Relaxed surfaces of CoVO4 (Cmcm)

Miller indices refer to the conventional cell with roughly a = 5.5 Å, b = 8.1 Å, c = 5.8 Å. A slab's termination, or an adsorbate's site, needn't be the most stable one. Unless it was free, the lattice is the bulk crystal's, which may come from another functional.

A (011) slab (8 Co, 32 O and 8 V atoms, net moment 4 μB), relaxed in r2SCAN+U:
48
Lattice="5.4507 0 0 0 9.9624 0 0 0 23.9295" pbc="T T F"
O 0 1.62 7.104
O 5.445 6.495 7.375
O 1.386 9.033 7.429
O 4.058 9.041 7.428
V 5.445 8.176 7.949
Co 2.72 9.809 8.418
Co 5.447 5.15 8.52
V 5.447 1.763 8.676
O 0.006 3.419 9.067
O 1.484 0.963 9.367
O 3.95 0.967 9.362
O 5.442 8.085 9.614
O 2.726 3.316 9.705
O 4.179 5.748 9.761
O 1.262 5.754 9.763
O 2.716 8.273 9.77
V 2.723 4.852 10.3
Co 2.723 1.667 10.671
Co 5.45 6.701 10.874
V 2.722 8.425 11.379
O 2.723 0.095 11.682
O 1.479 2.379 11.947
O 3.978 2.373 11.936
O 2.734 4.753 11.939
O 0.014 5.208 12.013
O 1.247 7.589 12.017
O 4.198 7.582 12.005
O 5.446 9.868 12.266
V 0.001 1.536 12.575
Co 2.739 3.253 13.078
Co 5.436 8.292 13.28
V 0.024 5.112 13.652
O 5.445 1.68 14.184
O 1.481 4.199 14.215
O 4.032 4.206 14.169
O 5.421 6.645 14.249
O 2.722 1.864 14.331
O 1.211 8.988 14.586
O 4.193 8.981 14.585
O 2.681 6.518 14.873
V 2.699 8.173 15.266
Co 2.74 4.788 15.416
Co 5.42 0.139 15.536
V 2.694 1.772 15.997
O 1.311 0.9 16.519
O 4.088 0.923 16.524
O 2.681 3.449 16.568
O 2.699 8.312 16.838

A (011) slab with H added as an adsorbate (8 Co, 1 H, 32 O and 8 V atoms, net moment 15 μB), relaxed in r2SCAN+U with the first 16 atoms held:
49
Lattice="5.4507 0 0 0 9.9624 0 0 0 23.9295" pbc="T T F"
O 0.033 1.362 5.831
O 0.038 6.405 5.969
O 4.127 8.898 6.086
O 1.434 8.963 6.104
V 0.029 8.068 6.593
Co 2.714 9.68 7.14
Co 0.001 5.142 7.2
V 5.428 1.687 7.371
O 5.426 3.406 7.502
O 3.898 0.967 8.048
O 1.412 0.976 8.16
O 5.447 8.017 8.269
O 2.702 3.314 8.447
O 1.279 5.748 8.529
O 4.166 5.747 8.518
O 2.721 8.264 8.472
V 2.721 4.856 9.054
Co 2.69 1.669 9.406
Co 5.444 6.684 9.596
V 2.709 8.408 10.105
O 2.711 0.067 10.41
O 3.968 2.349 10.688
O 1.456 2.358 10.71
O 2.72 4.753 10.692
O 5.448 5.202 10.726
O 4.189 7.592 10.731
O 1.24 7.601 10.76
O 5.437 9.891 11.045
V 5.433 1.552 11.342
Co 2.717 3.279 11.848
Co 5.41 8.274 12.034
V 5.448 5.102 12.37
O 1.423 4.215 12.904
O 4.028 4.207 12.887
O 5.439 1.698 12.985
O 5.415 6.653 12.997
O 2.723 1.953 13.18
O 4.081 8.956 13.247
O 1.177 8.987 13.409
O 2.659 6.694 13.906
V 2.704 8.309 14.076
Co 2.737 4.826 14.226
Co 0.045 0.338 14.325
V 2.774 1.905 14.858
O 4.123 0.858 15.36
O 1.419 1.023 15.397
O 2.818 3.456 15.525
O 2.834 8.498 15.807
H 3.179 9.381 16.053

A (011) slab with H added as an adsorbate (8 Co, 1 H, 32 O and 8 V atoms, net moment 19 μB), relaxed in r2SCAN+U with the first 16 atoms held:
49
Lattice="5.4507 0 0 0 9.9624 0 0 0 23.9295" pbc="T T F"
O 0.033 1.362 5.831
O 0.038 6.405 5.969
O 4.127 8.898 6.086
O 1.434 8.963 6.104
V 0.029 8.068 6.593
Co 2.714 9.68 7.14
Co 0.001 5.142 7.2
V 5.428 1.687 7.371
O 5.426 3.406 7.502
O 3.898 0.967 8.048
O 1.412 0.976 8.16
O 5.447 8.017 8.269
O 2.702 3.314 8.447
O 1.279 5.748 8.529
O 4.166 5.747 8.518
O 2.721 8.264 8.472
V 2.721 4.859 9.055
Co 2.692 1.663 9.417
Co 5.439 6.695 9.602
V 2.703 8.403 10.098
O 2.708 0.086 10.437
O 1.469 2.396 10.741
O 3.966 2.389 10.729
O 2.722 4.747 10.707
O 1.263 7.582 10.713
O 4.139 7.566 10.699
O 5.445 5.252 10.786
O 5.435 0.061 11.032
V 5.441 1.631 11.399
Co 2.722 3.298 11.861
Co 5.397 8.31 12.098
V 5.45 5.114 12.425
O 1.47 4.239 12.949
O 3.987 4.224 12.945
O 0.033 1.737 13.089
O 5.425 6.576 13.149
O 2.735 1.984 13.295
O 4.04 9.098 13.559
O 1.19 9.05 13.708
Co 2.734 4.903 14.227
O 2.704 6.647 14.224
Co 5.399 0.336 14.333
V 2.686 8.37 14.379
V 2.804 2.022 14.943
O 4.184 1.224 15.471
O 2.756 3.651 15.522
O 1.417 1.05 15.622
O 2.714 8.75 15.945
H 1.802 0.258 16.078

A (011) slab with H added as an adsorbate (8 Co, 1 H, 32 O and 8 V atoms, net moment 13 μB), relaxed in r2SCAN+U with the first 16 atoms held:
49
Lattice="5.4507 0 0 0 9.9624 0 0 0 23.9295" pbc="T T F"
O 0.033 1.362 5.831
O 0.038 6.405 5.969
O 4.127 8.898 6.086
O 1.434 8.963 6.104
V 0.029 8.068 6.593
Co 2.714 9.68 7.14
Co 0.001 5.142 7.2
V 5.428 1.687 7.371
O 5.426 3.406 7.502
O 3.898 0.967 8.048
O 1.412 0.976 8.16
O 5.447 8.017 8.269
O 2.702 3.314 8.447
O 1.279 5.748 8.529
O 4.166 5.747 8.518
O 2.721 8.264 8.472
V 2.721 4.855 9.051
Co 2.687 1.668 9.405
Co 5.441 6.687 9.596
V 2.716 8.41 10.104
O 2.711 0.069 10.407
O 1.459 2.362 10.704
O 3.954 2.355 10.678
O 2.719 4.75 10.693
O 5.44 5.198 10.735
O 1.245 7.586 10.741
O 4.187 7.589 10.747
O 5.442 9.857 11.025
V 5.427 1.529 11.34
Co 2.714 3.258 11.816
Co 0.001 8.278 12.022
V 5.446 5.09 12.372
O 5.4 1.673 12.948
O 1.442 4.197 12.904
O 4.002 4.2 12.904
O 0.004 6.628 12.983
O 2.715 1.91 13.146
O 1.278 8.969 13.322
O 4.21 8.953 13.346
O 2.728 6.551 13.973
V 2.734 8.268 14.072
Co 2.718 4.806 14.21
Co 0.017 0.104 14.292
V 2.668 1.874 14.801
O 1.311 1.063 15.272
O 4.081 0.874 15.439
O 2.699 3.517 15.437
O 2.751 8.634 15.636
H 3.669 0.089 15.88

A (011) slab with H added as an adsorbate (8 Co, 1 H, 32 O and 8 V atoms, net moment 15 μB), relaxed in r2SCAN+U with the first 16 atoms held:
49
Lattice="5.4507 0 0 0 9.9624 0 0 0 23.9295" pbc="T T F"
O 0.033 1.362 5.831
O 0.038 6.405 5.969
O 4.127 8.898 6.086
O 1.434 8.963 6.104
V 0.029 8.068 6.593
Co 2.714 9.68 7.14
Co 0.001 5.142 7.2
V 5.428 1.687 7.371
O 5.426 3.406 7.502
O 3.898 0.967 8.048
O 1.412 0.976 8.16
O 5.447 8.017 8.269
O 2.702 3.314 8.447
O 1.279 5.748 8.529
O 4.166 5.747 8.518
O 2.721 8.264 8.472
V 2.721 4.855 9.055
Co 2.688 1.67 9.409
Co 5.44 6.685 9.593
V 2.712 8.412 10.103
O 2.706 0.072 10.407
O 1.465 2.363 10.716
O 3.955 2.356 10.691
O 2.722 4.741 10.696
O 5.447 5.198 10.737
O 1.241 7.589 10.729
O 4.181 7.586 10.738
O 5.428 9.877 11.022
V 5.43 1.543 11.339
Co 2.719 3.263 11.845
Co 5.44 8.285 12.007
V 0.004 5.101 12.375
O 1.453 4.218 12.92
O 4.01 4.217 12.912
O 5.421 1.712 12.955
O 5.449 6.642 12.977
O 2.719 1.959 13.239
O 1.283 8.985 13.249
O 4.183 8.953 13.307
O 2.704 6.581 13.944
V 2.708 8.299 14.024
Co 2.737 4.85 14.212
Co 5.432 0.237 14.302
V 2.667 1.984 14.91
O 1.286 1.256 15.405
O 2.753 3.639 15.505
O 4.008 0.942 15.584
O 2.682 8.708 15.586
H 3.552 0.129 15.931
